Relaxed surfaces of Fe4CoGe (P4/mmm)

Miller indices refer to the conventional cell with roughly a = 2.8 Å, c = 8.3 Å. A slab's termination, or an adsorbate's site, needn't be the most stable one. Unless it was free, the lattice is the bulk crystal's, which may come from another functional.

A (001) slab (4 Co, 16 Fe and 4 Ge atoms), relaxed in PBEsol:
24
Lattice="4.0475 0 0 0 4.0475 0 0 0 30.561" pbc="T T F"
Ge 2.024 0 7.227
Fe 0 0 8.461
Fe 2.024 2.024 8.461
Fe 2.024 0 9.828
Fe 0 2.024 9.797
Co 0 0 11.182
Co 2.024 2.024 11.182
Fe 2.024 0 12.549
Fe 0 2.024 12.549
Fe 0 0 13.905
Fe 2.024 2.024 13.905
Ge 2.024 0 15.281
Ge 0 2.024 15.281
Fe 0 0 16.657
Fe 2.024 2.024 16.657
Fe 2.024 0 18.013
Fe 0 2.024 18.012
Co 0 0 19.379
Co 2.024 2.024 19.379
Fe 0 2.024 20.733
Fe 2.024 0 20.765
Fe 0 0 22.1
Fe 2.024 2.024 22.1
Ge 0 2.024 23.334

A (001) slab (2 Co, 8 Fe and 2 Ge atoms, net moment 1.2 μB), relaxed in PBEsol with the first 4 atoms held:
12
Lattice="2.862 0 0 0 2.862 0 0 0 29.1833" pbc="T T F"
Fe 0 0 12.525
Ge 1.431 1.431 13.903
Fe 0 0 15.28
Fe 1.431 1.431 16.633
Fe 0 0 7.078
Fe 1.431 1.431 8.397
Co 0 0 9.802
Fe 1.431 1.431 11.157
Co 0 0 17.993
Fe 1.431 1.431 19.388
Fe 0 0 20.709
Ge 1.431 1.431 22.144

A (110) slab (12 Co, 48 Fe and 12 Ge atoms), relaxed in PBEsol:
72
Lattice="4.0475 0 0 0 16.421 0 0 0 24.2588" pbc="T T F"
Ge 0 4.105 6.742
Ge 0 12.316 6.742
Fe 0 1.364 7.122
Fe 2.024 2.731 7.091
Fe 2.024 5.48 7.091
Fe 0 6.847 7.122
Fe 0 9.574 7.122
Fe 2.024 10.941 7.091
Fe 2.024 13.69 7.091
Fe 0 15.057 7.122
Co 2.024 0 7.212
Co 2.024 8.21 7.212
Co 0 0 9.103
Fe 2.024 1.39 9.099
Fe 0 2.744 9.062
Ge 2.024 4.105 9.088
Fe 0 5.467 9.062
Fe 2.024 6.821 9.099
Co 0 8.21 9.103
Fe 2.024 9.6 9.099
Fe 0 10.954 9.062
Ge 2.024 12.316 9.088
Fe 0 13.677 9.062
Fe 2.024 15.031 9.099
Co 2.024 0 11.126
Fe 0 1.38 11.112
Fe 2.024 2.732 11.123
Ge 0 4.105 11.115
Fe 2.024 5.479 11.123
Fe 0 6.831 11.112
Co 2.024 8.21 11.126
Fe 0 9.59 11.112
Fe 2.024 10.942 11.123
Ge 0 12.316 11.115
Fe 2.024 13.689 11.123
Fe 0 15.041 11.112
Co 0 0 13.133
Fe 2.024 1.38 13.147
Fe 0 2.732 13.136
Ge 2.024 4.105 13.144
Fe 0 5.479 13.136
Fe 2.024 6.831 13.147
Co 0 8.21 13.133
Fe 2.024 9.59 13.147
Fe 0 10.942 13.136
Ge 2.024 12.316 13.144
Fe 0 13.689 13.136
Fe 2.024 15.041 13.147
Co 2.024 0 15.156
Fe 0 1.39 15.16
Fe 2.024 2.744 15.197
Ge 0 4.105 15.17
Fe 2.024 5.467 15.197
Fe 0 6.821 15.16
Co 2.024 8.21 15.156
Fe 0 9.6 15.16
Fe 2.024 10.954 15.197
Ge 0 12.316 15.17
Fe 2.024 13.677 15.197
Fe 0 15.031 15.16
Co 0 0 17.047
Co 0 8.21 17.047
Fe 2.024 1.364 17.137
Fe 2.024 6.847 17.137
Fe 2.024 9.574 17.137
Fe 2.024 15.057 17.137
Fe 0 2.731 17.168
Fe 0 5.48 17.168
Fe 0 10.941 17.168
Fe 0 13.69 17.168
Ge 2.024 4.105 17.517
Ge 2.024 12.316 17.517

A (103) slab (12 Co, 48 Fe and 12 Ge atoms), relaxed in PBEsol:
72
Lattice="2.862 0 0 0 23.7599 0 0 0 24.0434" pbc="T T F"
Ge 1.431 3.863 6.879
Ge 1.431 15.743 6.879
Fe 0 1.85 7.082
Fe 0 5.842 7.095
Fe 1.431 7.799 7.138
Fe 1.431 11.743 7.085
Fe 0 13.73 7.082
Fe 0 17.722 7.095
Fe 1.431 19.679 7.138
Fe 1.431 23.623 7.085
Co 0 9.759 7.216
Co 0 21.639 7.216
Ge 1.431 1.843 9.039
Fe 0 3.812 9.032
Fe 1.431 5.75 9.047
Fe 0 11.718 9.029
Ge 1.431 13.723 9.039
Fe 0 15.692 9.032
Fe 1.431 17.63 9.047
Fe 0 23.598 9.029
Co 0 7.731 9.083
Fe 1.431 9.724 9.089
Co 0 19.611 9.083
Fe 1.431 21.604 9.089
Fe 0 1.724 11.023
Fe 1.431 3.7 11.01
Co 0 5.678 11.044
Ge 1.431 11.616 11.01
Fe 0 13.604 11.023
Fe 1.431 15.58 11.01
Co 0 17.558 11.044
Ge 1.431 23.496 11.01
Fe 1.431 7.651 11.062
Fe 0 9.624 11.056
Fe 1.431 19.531 11.062
Fe 0 21.504 11.056
Fe 1.431 1.629 12.982
Co 0 3.603 13
Fe 1.431 5.58 13.033
Fe 0 7.557 13.021
Ge 1.431 9.544 13.033
Fe 0 11.536 12.988
Fe 1.431 13.509 12.982
Co 0 15.483 13
Fe 1.431 17.46 13.033
Fe 0 19.437 13.021
Ge 1.431 21.424 13.033
Fe 0 23.416 12.988
Co 0 1.55 14.96
Fe 1.431 3.53 14.996
Fe 0 5.469 15.012
Ge 1.431 7.438 15.005
Fe 0 9.443 15.015
Fe 1.431 11.437 14.955
Co 0 13.43 14.96
Fe 1.431 15.41 14.996
Fe 0 17.349 15.012
Ge 1.431 19.317 15.005
Fe 0 21.323 15.015
Fe 1.431 23.317 14.955
Co 0 11.402 16.827
Co 0 23.282 16.827
Fe 1.431 1.481 16.906
Fe 0 3.439 16.948
Fe 1.431 13.361 16.906
Fe 0 15.319 16.948
Fe 0 7.43 16.961
Fe 1.431 9.417 16.959
Fe 0 19.31 16.961
Fe 1.431 21.297 16.959
Ge 1.431 5.418 17.165
Ge 1.431 17.297 17.165

A (111) slab (12 Co, 48 Fe and 12 Ge atoms), relaxed in PBEsol:
72
Lattice="4.0475 0 0 0 16.9125 0 0 0 27.2352" pbc="T T F"
Fe 0 14.342 7.346
Fe 2.024 15.765 7.493
Co 0 0.041 7.92
Fe 2.024 1.402 8.131
Fe 0 2.684 8.421
Ge 2.024 4.101 8.386
Ge 0 12.234 8.538
Fe 2.024 13.834 8.865
Fe 0 5.338 9.052
Fe 2.024 6.646 9.425
Fe 0 15.145 9.457
Co 2.024 16.476 9.741
Co 0 7.941 9.843
Fe 2.024 9.259 10.045
Fe 0 0.913 10.069
Fe 2.024 2.227 10.339
Fe 0 10.562 10.294
Ge 2.024 11.903 10.44
Ge 0 3.537 10.677
Fe 0 13.254 10.932
Fe 2.024 4.856 10.975
Fe 0 6.153 11.341
Fe 2.024 14.584 11.292
Co 2.024 7.496 11.686
Co 0 15.956 11.691
Fe 2.024 0.385 11.999
Fe 0 8.834 12.029
Fe 0 1.7 12.331
Fe 2.024 10.143 12.288
Ge 2.024 3.03 12.633
Ge 0 11.47 12.594
Fe 2.024 12.776 12.91
Fe 0 4.359 12.973
Fe 0 14.094 13.245
Fe 2.024 5.676 13.281
Co 0 7.018 13.647
Co 2.024 15.446 13.587
Fe 2.024 8.37 13.989
Fe 0 16.788 13.954
Fe 2.024 1.192 14.261
Fe 0 9.688 14.324
Ge 0 2.521 14.602
Ge 2.024 10.994 14.639
Fe 2.024 3.851 14.903
Fe 0 12.321 14.946
Fe 0 5.167 15.235
Fe 2.024 13.629 15.205
Co 2.024 6.508 15.543
Co 0 14.968 15.548
Fe 0 7.88 15.943
Fe 2.024 16.311 15.893
Fe 0 0.696 16.259
Fe 2.024 9.21 16.302
Ge 2.024 2.014 16.558
Ge 0 10.561 16.794
Fe 0 3.324 16.895
Fe 2.024 11.902 16.941
Fe 2.024 4.638 17.165
Fe 0 13.205 17.189
Co 2.024 14.523 17.391
Co 0 5.988 17.493
Fe 2.024 7.32 17.777
Fe 0 15.818 17.809
Fe 2.024 0.213 18.182
Fe 0 8.63 18.37
Ge 2.024 10.23 18.696
Ge 0 1.45 18.848
Fe 2.024 2.867 18.813
Fe 0 4.149 19.103
Co 2.024 5.511 19.314
Fe 0 6.698 19.741
Fe 2.024 8.122 19.888
